Relaxed crystal structures

AmFeC2 (Amm2), relaxed in r2SCAN:
{"group": "Amm2", "cell": {"a": 3.767, "b": 4.574, "c": 6.084}, "sites": [["Am", "2a", 0, 0, 0], ["Fe", "2b", 0.5, 0, 0.3945], ["C", "4e", 0.5, 0.151, 0.6979]]}

ThFeC2 (Amm2), relaxed in r2SCAN:
{"group": "Amm2", "cell": {"a": 3.818, "b": 4.548, "c": 6.163}, "sites": [["Th", "2a", 0, 0, 0], ["Fe", "2b", 0.5, 0, 0.4064], ["C", "4e", 0.5, 0.1575, 0.7084]]}

CeRuC2 (Amm2), relaxed in r2SCANh:
{"group": "Amm2", "cell": {"a": 3.889, "b": 4.715, "c": 6.305}, "sites": [["Ce", "2a", 0, 0, 0], ["Ru", "2b", 0.5, 0, 0.388], ["C", "4e", 0.5, 0.1462, 0.707]]}

ThRuC2 (Amm2), relaxed in r2SCANh:
{"group": "Amm2", "cell": {"a": 3.691, "b": 4.67, "c": 6.673}, "sites": [["Th", "2a", 0, 0, 0], ["Ru", "2b", 0.5, 0, 0.3797], ["C", "4e", 0.5, 0.1463, 0.685]]}

PuFeC2 (Amm2), relaxed in r2SCAN:
{"group": "Amm2", "cell": {"a": 3.649, "b": 4.502, "c": 6.132}, "sites": [["Pu", "2a", 0, 0, 0], ["Fe", "2b", 0.5, 0, 0.3967], ["C", "4e", 0.5, 0.1543, 0.6978]]}
